Relaxed structures from a DFT study of interstitial Mg at the threading edge (a-type) dislocation in GaN (P63mc)

They can include metastable forms and reference structures, such as a clean host or a free molecule. Learned potentials proposed many of the starting structures, and made any amorphous part.

The defect in the dipole's cell (Ga340MgN340, charge -1, net moment 1 μB), relaxed in r2SCAN:
681
Lattice="27.1054 0 -0.0001 1.511 27.6512 -0.0001 0 0 10.3674" pbc="T T T"
Ga 19.522 1.548 0.001
Ga 16.188 1.611 0.001
Ga 22.863 1.604 0.001
Ga 12.818 1.772 0.001
Ga 26.251 1.761 0.001
Ga 2.558 1.946 0.001
Ga 9.425 1.955 0.001
Ga 17.884 4.29 -0.001
Ga 21.162 4.279 -0.001
Ga 4.122 4.739 0.002
Ga 7.867 4.755 0.002
Ga 19.523 7.015 -0.001
Ga 17.976 9.811 0.001
Ga 21.074 9.781 0
Ga 14.91 9.937 0.002
Ga 24.162 9.856 0.001
Ga 27.195 10.041 0.002
Ga 11.895 10.124 0.002
Ga 16.489 12.682 0
Ga 25.594 12.757 0
Ga 13.497 12.886 0
Ga 1.448 13.049 -0.001
Ga 10.525 13.116 0.002
Ga 4.454 13.259 0.001
Ga 7.514 13.28 0.002
Ga 12.069 15.854 0.002
Ga 2.905 15.966 0.002
Ga 5.972 16.049 0.004
Ga 9.043 16.008 0.004
Ga 13.656 18.599 0.002
Ga 1.312 18.68 0.002
Ga 10.602 18.745 0.005
Ga 4.396 18.794 0.004
Ga 7.506 18.814 0.005
Ga 15.366 21.314 0.009
Ga 26.701 21.364 0.009
Ga 2.733 21.503 0.004
Ga 12.256 21.46 0.004
Ga 5.912 21.566 0.004
Ga 9.094 21.55 0.004
Ga 21.043 23.76 0.027
Ga 17.485 23.898 0.007
Ga 24.594 23.925 0.007
Ga 14.104 24.1 0.003
Ga 27.99 24.128 0.003
Ga 10.789 24.244 0.002
Ga 4.216 24.261 0.002
Ga 7.506 24.299 0.002
Ga 19.333 26.492 0.004
Ga 22.736 26.497 0.004
Ga 15.929 26.665 0.004
Ga 26.156 26.675 0.004
Ga 2.456 26.86 0.003
Ga 12.542 26.853 0.003
Ga 5.839 27.009 0.001
Ga 9.172 27.006 0.001
N 17.978 9.818 1.946
N 21.077 9.785 1.945
N 24.169 9.863 1.945
N 14.906 9.951 1.949
N 11.878 10.141 1.947
N 27.21 10.053 1.944
N 3.036 10.373 1.926
N 8.943 10.414 1.927
N 5.989 10.647 1.903
N 19.525 12.566 1.934
N 22.573 12.589 1.933
N 16.5 12.701 1.942
N 25.584 12.774 1.939
N 13.506 12.909 1.945
N 1.438 13.062 1.938
N 10.531 13.13 1.941
N 4.439 13.289 1.932
N 7.527 13.309 1.933
N 21.036 15.3 1.906
N 18.04 15.427 1.931
N 24.028 15.473 1.93
N 15.074 15.676 1.942
N 26.982 15.777 1.938
N 12.08 15.873 1.944
N 2.892 15.985 1.941
N 9.055 16.027 1.943
N 5.972 16.064 1.943
N 19.571 18.101 1.907
N 22.486 18.123 1.906
N 16.671 18.431 1.931
N 25.384 18.493 1.929
N 13.664 18.618 1.945
N 1.304 18.694 1.943
N 4.393 18.801 1.948
N 7.509 18.821 1.949
N 10.611 18.757 1.948
N 18.504 21.147 1.945
N 23.546 21.174 1.946
N 19.522 1.526 1.966
N 16.192 1.586 1.967
N 22.86 1.575 1.967
N 26.254 1.734 1.965
N 12.816 1.75 1.966
N 2.563 1.92 1.968
N 9.42 1.933 1.968
N 5.995 2.098 1.975
N 17.883 4.278 1.961
N 21.164 4.265 1.961
N 24.471 4.339 1.962
N 14.589 4.372 1.963
N 0.729 4.501 1.964
N 11.244 4.537 1.965
N 4.168 4.713 1.973
N 7.819 4.731 1.974
N 19.525 7.012 1.955
N 22.732 7.034 1.954
N 16.325 7.074 1.956
N 25.953 7.148 1.955
N 13.123 7.211 1.957
N 2.091 7.362 1.954
N 9.894 7.412 1.955
N 5.212 7.796 1.953
N 6.78 7.806 1.955
N 15.427 21.306 1.962
N 26.642 21.352 1.961
N 2.715 21.494 1.956
N 9.101 21.545 1.956
N 12.277 21.456 1.957
N 5.909 21.56 1.956
N 21.034 23.618 1.989
N 17.477 23.888 1.97
N 24.596 23.907 1.969
N 14.107 24.074 1.963
N 27.986 24.096 1.963
N 4.214 24.238 1.962
N 10.793 24.223 1.962
N 7.507 24.282 1.962
N 19.346 26.451 1.974
N 22.721 26.453 1.974
N 15.929 26.64 1.968
N 26.154 26.643 1.967
N 2.454 26.827 1.965
N 12.544 26.825 1.966
N 5.835 26.981 1.967
N 9.176 26.981 1.968
Ga 19.87 19.925 2.451
Ga 22.184 19.946 2.451
Ga 17.85 0.667 2.594
Ga 21.195 0.667 2.594
Ga 14.469 0.828 2.595
Ga 24.591 0.828 2.595
Ga 0.893 1.011 2.596
Ga 11.081 1.012 2.596
Ga 4.31 1.183 2.593
Ga 7.679 1.183 2.593
Ga 16.219 3.435 2.593
Ga 19.521 3.376 2.593
Ga 22.83 3.422 2.593
Ga 12.883 3.59 2.594
Ga 26.185 3.57 2.594
Ga 2.483 3.759 2.598
Ga 9.499 3.774 2.598
Ga 5.995 3.975 2.599
Ga 17.91 6.121 2.593
Ga 21.135 6.107 2.593
Ga 14.689 6.215 2.593
Ga 24.372 6.179 2.593
Ga 0.526 6.335 2.592
Ga 11.451 6.377 2.593
Ga 3.817 6.533 2.594
Ga 8.177 6.554 2.595
Ga 16.404 8.916 2.596
Ga 19.521 8.851 2.594
Ga 22.648 8.872 2.594
Ga 25.754 8.983 2.596
Ga 13.325 9.053 2.597
Ga 1.699 9.186 2.598
Ga 10.292 9.243 2.599
Ga 4.611 9.551 2.592
Ga 7.378 9.567 2.592
Ga 21.057 11.615 2.591
Ga 17.981 11.652 2.593
Ga 24.129 11.695 2.592
Ga 14.944 11.795 2.595
Ga 27.152 11.895 2.593
Ga 11.945 11.991 2.594
Ga 3.008 12.193 2.594
Ga 8.972 12.235 2.595
Ga 5.988 12.402 2.595
Ga 19.513 14.386 2.584
Ga 22.573 14.408 2.583
Ga 16.494 14.536 2.591
Ga 25.585 14.607 2.59
Ga 13.518 14.758 2.592
Ga 1.443 14.893 2.592
Ga 10.525 14.962 2.595
Ga 4.45 15.092 2.596
Ga 7.507 15.113 2.597
Ga 21.036 17.091 2.566
Ga 18.045 17.25 2.58
Ga 24.023 17.296 2.579
Ga 15.112 17.523 2.588
Ga 26.953 17.614 2.588
Ga 12.1 17.711 2.594
Ga 2.874 17.808 2.595
Ga 5.957 17.885 2.596
Ga 9.046 17.85 2.596
Ga 16.91 20.249 2.609
Ga 25.152 20.304 2.608
Ga 13.809 20.449 2.597
Ga 1.164 20.517 2.598
Ga 4.329 20.629 2.595
Ga 10.668 20.587 2.595
Ga 7.503 20.65 2.595
Ga 19.107 22.908 2.593
Ga 22.959 22.93 2.594
Ga 15.726 23.124 2.59
Ga 26.355 23.164 2.591
Ga 2.584 23.321 2.592
Ga 12.411 23.287 2.592
Ga 5.871 23.393 2.592
Ga 9.136 23.38 2.592
Ga 21.033 25.536 2.603
Ga 17.586 25.719 2.597
Ga 24.488 25.734 2.597
Ga 14.193 25.905 2.595
Ga 27.9 25.923 2.596
Ga 4.176 26.075 2.593
Ga 7.506 26.123 2.592
Ga 10.829 26.063 2.593
N 17.914 6.126 4.547
N 21.128 6.114 4.546
N 14.713 6.216 4.546
N 24.347 6.184 4.545
N 0.445 6.328 4.542
N 11.536 6.365 4.543
N 3.56 6.494 4.523
N 8.439 6.513 4.524
N 19.517 8.845 4.539
N 16.406 8.906 4.539
N 22.642 8.866 4.538
N 13.342 9.039 4.539
N 25.739 8.972 4.536
N 1.661 9.168 4.533
N 10.334 9.221 4.535
N 4.539 9.537 4.504
N 7.453 9.553 4.505
N 17.97 11.634 4.532
N 21.056 11.6 4.531
N 24.138 11.678 4.531
N 14.938 11.779 4.536
N 27.157 11.881 4.533
N 11.941 11.972 4.537
N 3.005 12.188 4.525
N 8.978 12.229 4.527
N 5.99 12.367 4.514
N 19.502 14.357 4.517
N 22.586 14.379 4.516
N 16.49 14.525 4.529
N 25.592 14.598 4.528
N 13.51 14.738 4.537
N 1.45 14.883 4.531
N 10.518 14.95 4.535
N 4.457 15.076 4.53
N 7.5 15.096 4.531
N 21.038 17.025 4.484
N 18.075 17.249 4.508
N 23.997 17.296 4.508
N 15.131 17.509 4.534
N 26.937 17.605 4.531
N 12.106 17.7 4.54
N 2.869 17.799 4.537
N 9.043 17.84 4.54
N 5.953 17.878 4.539
N 20.234 19.872 4.462
N 21.819 19.887 4.463
N 28.211 20.516 4.549
N 4.31 20.63 4.548
N 10.685 20.585 4.549
N 7.501 20.651 4.548
N 17.846 0.691 4.561
N 21.199 0.693 4.561
N 14.469 0.851 4.558
N 24.589 0.855 4.558
N 0.89 1.038 4.559
N 11.083 1.034 4.559
N 4.314 1.215 4.563
N 7.675 1.213 4.563
N 19.521 3.392 4.555
N 22.829 3.442 4.554
N 16.219 3.452 4.554
N 12.891 3.605 4.555
N 26.176 3.59 4.554
N 2.469 3.773 4.561
N 9.514 3.785 4.562
N 5.996 4.035 4.574
N 17.091 20.241 4.552
N 24.975 20.298 4.551
N 13.87 20.444 4.55
N 19.19 22.932 4.56
N 22.88 22.955 4.561
N 15.76 23.132 4.557
N 26.322 23.176 4.556
N 2.572 23.334 4.554
N 12.422 23.296 4.555
N 5.868 23.404 4.553
N 9.138 23.389 4.553
N 21.033 25.57 4.575
N 17.595 25.736 4.564
N 24.479 25.755 4.564
N 14.197 25.924 4.559
N 27.895 25.947 4.559
N 4.177 26.1 4.558
N 7.505 26.142 4.557
N 10.827 26.084 4.558
Ga 4.885 7.713 5.088
Ga 7.11 7.728 5.089
Ga 19.522 1.547 5.184
Ga 16.189 1.609 5.184
Ga 22.861 1.601 5.184
Ga 12.819 1.77 5.185
Ga 26.25 1.758 5.185
Ga 2.557 1.943 5.185
Ga 9.426 1.952 5.185
Ga 5.995 2.13 5.182
Ga 17.884 4.29 5.183
Ga 21.162 4.279 5.183
Ga 14.595 4.384 5.181
Ga 24.464 4.355 5.181
Ga 0.709 4.513 5.179
Ga 11.265 4.545 5.179
Ga 4.121 4.738 5.185
Ga 7.867 4.755 5.186
Ga 19.523 7.015 5.183
Ga 22.718 7.038 5.182
Ga 16.337 7.075 5.182
Ga 25.908 7.149 5.181
Ga 13.169 7.208 5.181
Ga 1.944 7.354 5.181
Ga 10.044 7.399 5.182
Ga 17.976 9.811 5.185
Ga 21.074 9.78 5.184
Ga 14.912 9.942 5.185
Ga 24.163 9.856 5.185
Ga 27.193 10.046 5.185
Ga 11.896 10.127 5.186
Ga 3.012 10.373 5.181
Ga 8.969 10.412 5.182
Ga 5.99 10.571 5.17
Ga 19.52 12.554 5.183
Ga 22.578 12.576 5.183
Ga 16.496 12.694 5.184
Ga 25.587 12.769 5.183
Ga 13.5 12.892 5.185
Ga 1.445 13.055 5.184
Ga 10.526 13.119 5.186
Ga 4.452 13.261 5.185
Ga 7.514 13.281 5.186
Ga 21.038 15.273 5.182
Ga 18.051 15.428 5.178
Ga 24.019 15.475 5.178
Ga 15.073 15.659 5.183
Ga 26.985 15.765 5.183
Ga 12.076 15.858 5.187
Ga 2.899 15.969 5.187
Ga 9.045 16.01 5.188
Ga 5.97 16.051 5.188
Ga 19.645 18.108 5.163
Ga 22.416 18.13 5.165
Ga 16.718 18.406 5.189
Ga 25.341 18.471 5.189
Ga 13.687 18.6 5.188
Ga 1.283 18.68 5.188
Ga 10.615 18.744 5.189
Ga 4.385 18.794 5.189
Ga 7.506 18.814 5.189
Ga 18.826 21.102 5.181
Ga 23.234 21.128 5.18
Ga 15.539 21.29 5.179
Ga 26.535 21.339 5.179
Ga 2.677 21.494 5.185
Ga 9.109 21.546 5.186
Ga 12.316 21.451 5.185
Ga 5.899 21.563 5.186
Ga 21.033 23.683 5.193
Ga 17.51 23.889 5.194
Ga 24.564 23.911 5.194
Ga 14.127 24.082 5.187
Ga 27.966 24.108 5.187
Ga 10.799 24.235 5.185
Ga 4.207 24.253 5.185
Ga 7.506 24.294 5.186
Ga 19.342 26.484 5.187
Ga 22.725 26.487 5.187
Ga 15.934 26.661 5.189
Ga 26.148 26.668 5.189
Ga 12.547 26.845 5.186
Ga 2.45 26.852 5.186
Ga 5.837 27.004 5.185
Ga 9.173 27.002 5.185
N 19.522 1.526 7.15
N 12.817 1.749 7.15
N 26.253 1.732 7.149
N 17.884 4.278 7.145
N 21.164 4.265 7.145
N 24.471 4.339 7.145
N 14.589 4.372 7.146
N 0.729 4.5 7.148
N 11.245 4.537 7.149
N 19.525 7.012 7.138
N 22.732 7.034 7.138
N 16.325 7.074 7.139
N 25.953 7.148 7.139
N 13.123 7.211 7.141
N 2.091 7.362 7.137
N 9.894 7.412 7.139
N 5.211 7.796 7.136
N 6.78 7.806 7.138
N 17.978 9.819 7.13
N 21.077 9.785 7.128
N 24.168 9.864 7.129
N 14.907 9.952 7.132
N 11.878 10.141 7.131
N 27.21 10.054 7.127
N 3.036 10.373 7.109
N 8.943 10.414 7.11
N 5.989 10.647 7.087
N 19.525 12.568 7.119
N 22.572 12.591 7.118
N 16.501 12.703 7.124
N 25.583 12.776 7.121
N 13.506 12.909 7.129
N 1.438 13.062 7.121
N 10.531 13.13 7.124
N 4.439 13.289 7.115
N 7.527 13.309 7.116
N 21.036 15.306 7.104
N 18.041 15.43 7.108
N 24.026 15.477 7.107
N 15.074 15.676 7.126
N 26.982 15.777 7.122
N 12.081 15.874 7.128
N 2.892 15.986 7.124
N 9.055 16.027 7.127
N 5.972 16.065 7.126
N 19.569 18.119 7.068
N 22.488 18.141 7.07
N 16.672 18.428 7.121
N 25.383 18.489 7.12
N 13.666 18.617 7.129
N 1.302 18.693 7.127
N 4.393 18.801 7.131
N 7.509 18.821 7.132
N 10.612 18.756 7.131
N 18.561 21.132 7.092
N 23.49 21.157 7.092
N 15.439 21.308 7.118
N 26.63 21.353 7.117
N 2.71 21.493 7.132
N 9.102 21.545 7.137
N 12.282 21.456 7.133
N 5.908 21.56 7.136
N 14.111 24.071 7.146
N 27.983 24.093 7.146
N 4.213 24.237 7.145
N 10.794 24.223 7.145
N 7.507 24.281 7.145
N 2.453 26.826 7.148
N 12.545 26.824 7.149
N 16.192 1.585 7.151
N 22.859 1.574 7.15
N 2.563 1.92 7.151
N 9.42 1.933 7.152
N 5.995 2.098 7.158
N 4.167 4.713 7.156
N 7.819 4.731 7.157
N 21.033 23.618 7.175
N 17.487 23.876 7.16
N 24.586 23.895 7.158
N 19.346 26.451 7.158
N 22.721 26.453 7.158
N 15.932 26.637 7.153
N 26.152 26.64 7.152
N 5.835 26.981 7.151
N 9.176 26.98 7.151
Ga 21.036 17.115 7.744
Ga 16.924 20.259 7.748
Ga 25.137 20.314 7.749
Ga 17.85 0.665 7.776
Ga 21.195 0.665 7.776
Ga 14.47 0.826 7.778
Ga 24.589 0.826 7.778
Ga 0.892 1.01 7.779
Ga 11.082 1.011 7.778
Ga 4.31 1.183 7.776
Ga 7.679 1.183 7.776
Ga 16.219 3.434 7.776
Ga 19.521 3.375 7.777
Ga 22.83 3.421 7.776
Ga 12.883 3.589 7.777
Ga 26.185 3.569 7.777
Ga 2.483 3.758 7.781
Ga 9.5 3.774 7.781
Ga 5.995 3.974 7.782
Ga 17.911 6.121 7.777
Ga 21.135 6.107 7.777
Ga 14.689 6.215 7.777
Ga 24.371 6.179 7.776
Ga 0.526 6.335 7.776
Ga 11.452 6.376 7.776
Ga 3.817 6.533 7.777
Ga 8.177 6.554 7.779
Ga 16.404 8.916 7.779
Ga 19.521 8.851 7.778
Ga 22.648 8.873 7.778
Ga 25.754 8.984 7.78
Ga 13.325 9.054 7.78
Ga 1.699 9.186 7.781
Ga 10.292 9.242 7.782
Ga 4.611 9.551 7.776
Ga 7.378 9.567 7.775
Ga 21.057 11.616 7.775
Ga 17.981 11.653 7.777
Ga 24.129 11.697 7.776
Ga 14.945 11.795 7.778
Ga 27.151 11.896 7.776
Ga 11.945 11.991 7.778
Ga 3.008 12.193 7.777
Ga 8.972 12.235 7.778
Ga 5.988 12.402 7.778
Ga 19.51 14.389 7.771
Ga 22.575 14.411 7.77
Ga 16.496 14.538 7.773
Ga 25.583 14.609 7.772
Ga 13.518 14.757 7.776
Ga 1.443 14.893 7.776
Ga 10.525 14.962 7.778
Ga 4.45 15.093 7.78
Ga 7.507 15.113 7.78
Ga 18.056 17.255 7.768
Ga 24.013 17.3 7.768
Ga 15.111 17.523 7.776
Ga 26.954 17.613 7.776
Ga 12.1 17.712 7.778
Ga 2.874 17.808 7.779
Ga 5.956 17.886 7.779
Ga 9.046 17.851 7.779
Ga 19.877 19.922 7.783
Ga 22.176 19.945 7.783
Ga 1.158 20.52 7.767
Ga 13.815 20.453 7.767
Ga 4.327 20.63 7.773
Ga 10.669 20.588 7.773
Ga 7.503 20.651 7.775
Ga 19.129 22.88 7.782
Ga 22.939 22.904 7.78
Ga 15.729 23.118 7.772
Ga 26.352 23.159 7.772
Ga 2.584 23.32 7.773
Ga 12.412 23.285 7.773
Ga 5.871 23.392 7.775
Ga 9.137 23.379 7.775
Ga 21.033 25.526 7.762
Ga 17.59 25.71 7.776
Ga 24.484 25.726 7.775
Ga 14.194 25.903 7.776
Ga 27.9 25.922 7.776
Ga 4.176 26.075 7.775
Ga 7.506 26.123 7.775
Ga 10.829 26.063 7.775
N 17.845 0.694 9.744
N 21.2 0.697 9.744
N 14.468 0.854 9.742
N 24.59 0.859 9.741
N 0.893 1.044 9.742
N 11.081 1.04 9.742
N 4.315 1.218 9.746
N 7.674 1.217 9.746
N 19.521 3.393 9.738
N 22.829 3.444 9.737
N 16.219 3.453 9.738
N 12.891 3.606 9.738
N 26.177 3.591 9.737
N 2.47 3.775 9.745
N 9.513 3.787 9.745
N 17.915 6.126 9.73
N 21.128 6.114 9.73
N 14.713 6.216 9.73
N 24.347 6.185 9.729
N 0.445 6.328 9.726
N 11.535 6.364 9.726
N 3.56 6.494 9.706
N 8.439 6.513 9.707
N 19.518 8.845 9.722
N 16.406 8.905 9.723
N 22.642 8.866 9.721
N 13.341 9.036 9.722
N 25.738 8.972 9.72
N 1.663 9.165 9.716
N 10.333 9.219 9.719
N 4.54 9.535 9.687
N 7.453 9.551 9.688
N 17.972 11.635 9.716
N 21.056 11.601 9.714
N 24.136 11.679 9.715
N 14.932 11.77 9.719
N 27.163 11.872 9.716
N 11.937 11.968 9.721
N 3.008 12.184 9.708
N 8.977 12.226 9.71
N 5.991 12.364 9.698
N 19.502 14.365 9.703
N 22.585 14.387 9.702
N 16.471 14.502 9.711
N 25.611 14.576 9.709
N 13.498 14.729 9.72
N 1.461 14.874 9.714
N 10.513 14.946 9.718
N 4.461 15.072 9.713
N 7.499 15.093 9.714
N 21.037 17.082 9.669
N 18.012 17.196 9.694
N 24.057 17.246 9.694
N 15.084 17.49 9.718
N 26.98 17.587 9.715
N 12.083 17.693 9.723
N 2.889 17.792 9.72
N 9.036 17.836 9.723
N 5.958 17.874 9.721
N 19.558 19.829 9.688
N 22.495 19.861 9.69
N 16.769 20.238 9.696
N 25.288 20.301 9.696
N 13.761 20.444 9.723
N 1.21 20.516 9.722
N 4.342 20.629 9.727
N 7.5 20.65 9.728
N 10.649 20.584 9.728
N 15.721 23.141 9.744
N 26.362 23.187 9.743
N 2.59 23.342 9.738
N 12.405 23.303 9.738
N 5.872 23.408 9.736
N 9.133 23.393 9.736
N 21.035 25.587 9.746
N 17.591 25.737 9.745
N 24.486 25.76 9.744
N 14.189 25.935 9.741
N 27.903 25.96 9.74
N 4.181 26.106 9.741
N 7.505 26.146 9.74
N 10.823 26.091 9.741
N 5.996 4.037 9.758
N 19.154 22.867 9.766
N 22.924 22.905 9.762
Ga 4.885 7.712 10.272
Ga 7.111 7.727 10.273
Ga 21.038 15.305 10.348
Ga 19.568 18.094 10.348
Ga 22.489 18.122 10.346
Ga 5.996 2.132 10.366
Ga 14.595 4.384 10.365
Ga 24.464 4.356 10.365
Ga 0.709 4.513 10.363
Ga 11.265 4.545 10.363
Ga 22.718 7.039 10.366
Ga 16.337 7.074 10.366
Ga 25.907 7.149 10.364
Ga 13.169 7.206 10.364
Ga 1.945 7.352 10.365
Ga 10.044 7.399 10.365
Ga 3.013 10.37 10.365
Ga 8.969 10.41 10.365
Ga 5.99 10.57 10.354
Ga 19.522 12.558 10.366
Ga 22.576 12.581 10.366
Ga 18.027 15.404 10.364
Ga 24.042 15.453 10.364
Ga 15.061 15.648 10.365
Ga 26.997 15.754 10.364
Ga 16.665 18.394 10.352
Ga 25.39 18.461 10.352
Mg 21.013 20.954 10.358
Ga 18.364 21.073 10.36
Ga 23.683 21.112 10.36
